Relaxed surfaces of Y3VO6 (Cmc21)

Miller indices refer to the conventional cell with roughly a = 8.9 Å, b = 11.2 Å, c = 5.4 Å. A slab's termination, or an adsorbate's site, needn't be the most stable one. Unless it was free, the lattice is the bulk crystal's, which may come from another functional.

A (110) slab (24 O, 4 V and 12 Y atoms, net moment 8 μB), relaxed in r2SCAN with the first 16 atoms held:
40
Lattice="5.4608 0 0 0 7.0899 0 0 0 28.5633" pbc="T T F"
O 4.004 6.059 11.818
O 1.274 6.35 12.051
Y 2.517 4.487 12.217
O 1.491 2.465 12.792
V 5.074 2.655 12.944
O 4.068 1.172 13.549
Y 5.247 6.31 13.672
O 4.169 3.979 14
O 1.438 4.684 14.563
Y 2.517 2.353 14.891
O 1.337 0.401 15.015
V 2.343 6.008 15.619
O 4.221 6.198 15.771
Y 5.247 4.176 16.346
O 4.004 2.313 16.512
O 1.274 2.605 16.745
O 1.517 2.815 7.857
O 1.418 6.006 8.105
Y 2.316 0.835 8.159
V 2.28 4.414 8.553
O 4.095 4.529 8.923
O 4.009 0.808 9.414
Y 5.296 2.732 9.525
O 1.223 1.007 9.969
Y 0.007 6.153 10.065
O 1.299 4.235 10.279
O 4.042 2.876 11.397
Y 2.762 0.87 11.575
Y 0.031 0.704 16.989
O 1.312 5.787 17.167
O 4.03 4.428 18.285
Y 2.737 2.51 18.499
O 3.953 0.566 18.595
Y 2.566 5.931 19.038
O 1.279 0.766 19.149
O 1.364 4.134 19.641
V 5.01 4.249 20.01
Y 5.046 0.738 20.404
O 4.149 2.658 20.459
O 4.248 5.848 20.706

A (221) slab (48 O, 8 V and 24 Y atoms, net moment 16 μB), relaxed in r2SCAN with the first 35 atoms held:
80
Lattice="7.0899 0 0 1.5733 12.9257 0 0 0 26.5711" pbc="T T F"
O 7.491 5.678 11.12
V 6.008 6.851 11.147
Y 4.487 0.564 11.194
O 2.313 8.732 11.281
Y 6.31 3.649 11.425
O 4.684 5.521 11.555
Y 7.777 10.27 11.64
Y 0.886 0.407 11.905
V 2.655 3.113 11.947
Y 2.353 6.608 11.855
O 6.198 8.519 12.023
Y 4.176 9.694 12.086
O 5.747 11.461 12.194
O 6.059 1.608 12.326
O 2.605 11.164 12.544
O 2.916 1.418 12.744
O 2.465 4.619 13.08
O 3.979 7.527 13.491
O 6.35 4.039 13.59
O 1.172 7.201 13.819
O 7.491 10.292 14.041
Y 4.487 5.178 14.115
V 6.008 11.465 14.068
O 0.74 0.421 14.201
Y 6.31 8.263 14.346
O 4.684 10.136 14.476
Y 6.204 1.958 14.561
Y 0.886 5.021 14.826
Y 2.353 11.223 14.775
O 4.625 0.208 14.944
V 2.655 7.727 14.868
Y 2.603 1.382 15.006
O 4.174 3.149 15.115
O 6.059 6.222 15.247
O 1.031 2.852 15.465
O 7.93 7.659 7.851
O 5.867 11.075 7.876
O 0.405 1.122 8.113
O 2.663 10.896 8.112
V 6.015 2.228 8.411
O 2.36 4.087 8.379
Y 6.178 8.896 8.407
Y 7.847 12.028 8.52
O 4.656 1.005 8.845
Y 0.771 5.66 8.781
Y 2.285 1.957 8.937
V 4.273 11.398 8.876
O 6.188 4.047 9.056
Y 2.396 8.771 9.05
Y 4.145 4.997 9.31
O 5.656 6.834 9.275
O 7.657 9.862 9.507
O 2.638 6.545 9.663
O 4.464 9.622 9.748
O 4.025 12.882 10.127
O 4.006 3.018 10.635
O 7.921 12.328 10.662
O 1.19 2.57 10.866
O 2.846 6.017 15.65
O 2.45 9.218 16.004
O 6.339 8.658 16.467
O 3.93 12.187 16.456
O 8.288 11.887 16.69
O 5.901 1.991 17.033
V 4.419 3.224 17.016
Y 4.491 9.707 17.186
Y 6.259 12.892 17.21
O 3.075 1.881 17.279
O 0.787 4.895 17.36
Y 6.164 6.585 17.485
Y 0.871 2.711 17.592
Y 7.914 9.635 17.668
Y 2.656 6.271 17.848
V 2.637 12.218 17.843
O 4.468 4.84 17.887
O 4.283 7.688 17.992
O 6.108 10.926 18.069
O 0.928 7.552 18.338
O 2.772 10.615 18.529
O 0.794 0.742 18.693

A (131) slab (48 O, 8 V and 24 Y atoms, net moment 16 μB), relaxed in r2SCAN with the first 35 atoms held:
80
Lattice="8.9491 0 0 -1.0382 10.3424 0 0 0 26.4234" pbc="T T F"
Y 4.844 3.278 10.996
O 2.61 3.502 10.974
O 3.104 7.421 11.2
V -0.837 8.717 11.163
Y 1.734 1.524 11.376
O 8.417 1.797 11.456
O 7.705 6.949 11.7
Y 5.302 7.215 11.712
Y 2.232 5.466 12.041
Y 6.535 0.522 12.115
V 7.856 3.467 12.144
O 4.507 5.134 12.128
O 4.03 1.164 12.25
O 0.158 9.808 12.348
Y 2.386 9.11 12.495
O 0.203 4.589 12.948
O 4.539 9.007 12.938
O 6.255 2.829 12.99
O 1.418 7.267 13.434
O 1.745 2.077 13.677
Y 8.177 6.496 13.888
O 5.942 6.72 13.866
O 7.474 0.297 14.092
V 3.534 1.592 14.055
Y 5.066 4.742 14.268
O 2.8 5.015 14.348
Y 0.723 0.091 14.604
O 2.088 10.167 14.592
Y 5.564 8.683 14.933
Y 0.918 3.74 15.007
V 2.239 6.685 15.036
O 7.839 8.352 15.02
O 7.362 4.382 15.142
O 4.529 2.683 15.24
Y 6.757 1.986 15.387
O 3.308 0.688 7.606
O 8.167 0.367 8.019
O 2.885 6.048 7.959
Y 1.389 0.063 8.331
O -0.241 4.17 8.386
V 4.622 5.658 8.353
O 3.995 8.925 8.663
Y 6.151 8.912 8.682
O 4.344 3.958 8.9
Y 1.955 4.078 8.886
V 4.386 0.322 8.991
Y 7.862 2.29 9.159
O 5.916 6.693 9.239
O -0.352 8.244 9.158
O 1.137 1.946 9.272
Y 2.173 7.674 9.291
Y 8.008 5.833 9.628
O 5.788 1.376 9.939
O 1.198 5.801 10.108
O 1.821 9.959 10.105
O 7.004 4.058 10.573
O 6.277 9.194 10.807
O -0.019 1.855 15.819
O 0.618 6.021 15.797
O 3.589 7.787 15.799
O 5.88 0.111 16.383
O 5.095 5.325 16.513
O 0.323 9.91 16.759
Y 2.563 9.746 16.928
V 6.866 4.73 16.999
O 1.638 3.56 17.12
Y -0.524 7.907 17.074
O 6.183 8.18 17.269
O 6.302 3.029 17.451
Y 4.021 3.338 17.451
Y 0.928 1.444 17.733
Y 4.22 6.973 17.803
O 1.73 7.581 17.758
O 3.135 1.35 17.873
V 5.618 9.83 17.956
Y 1.247 5.471 18.071
O 8.005 5.812 18.068
O 8.076 0.294 18.55
O 3.342 5.165 18.631
O 4.125 9.133 18.614

A (100) slab (36 O, 6 V and 18 Y atoms, net moment 12 μB), relaxed in r2SCAN:
60
Lattice="5.4608 0 0 0 11.0834 0 0 0 30.1496" pbc="T T F"
O 3.073 0.958 8.59
O 0.343 10.125 8.59
Y 5.152 1.054 9.067
Y 2.422 10.03 9.067
O 1.089 2.916 9.272
O 3.819 8.168 9.272
V 2.4 1.983 10.256
V 5.131 9.101 10.256
O 4.233 2.396 10.735
O 1.502 8.687 10.735
O 1.472 0.417 10.779
O 4.203 10.667 10.779
Y 0.183 4.104 10.901
Y 2.914 6.979 10.901
O 4.12 5.384 11.952
O 1.389 5.699 11.952
O 1.462 2.87 12.059
O 4.193 8.214 12.059
Y 5.343 1.119 12.395
Y 2.613 9.964 12.395
Y 2.667 4.309 13.308
Y 5.398 6.775 13.308
O 1.364 0.176 13.7
O 4.226 2.654 13.677
O 1.495 8.429 13.677
O 4.095 10.908 13.7
Y 2.868 1.15 15.075
O 1.645 3.185 15.075
V 5.223 3.448 15.075
O 4.265 5.097 15.075
O 1.535 5.987 15.075
V 2.493 7.635 15.075
O 4.376 7.898 15.075
Y 0.138 9.933 15.075
O 1.364 0.176 16.449
O 4.095 10.908 16.449
O 4.226 2.654 16.472
O 1.495 8.429 16.472
Y 2.667 4.309 16.841
Y 5.398 6.775 16.841
Y 5.343 1.119 17.755
Y 2.613 9.964 17.755
O 1.462 2.87 18.091
O 4.193 8.214 18.091
O 4.12 5.384 18.197
O 1.389 5.699 18.197
Y 0.183 4.104 19.249
Y 2.914 6.979 19.249
O 1.472 0.417 19.37
O 4.233 2.396 19.415
O 1.502 8.687 19.415
O 4.203 10.667 19.37
V 2.4 1.983 19.894
V 5.131 9.101 19.894
O 1.089 2.916 20.877
O 3.819 8.168 20.877
Y 5.152 1.054 21.082
Y 2.422 10.03 21.082
O 3.073 0.958 21.559
O 0.343 10.125 21.559
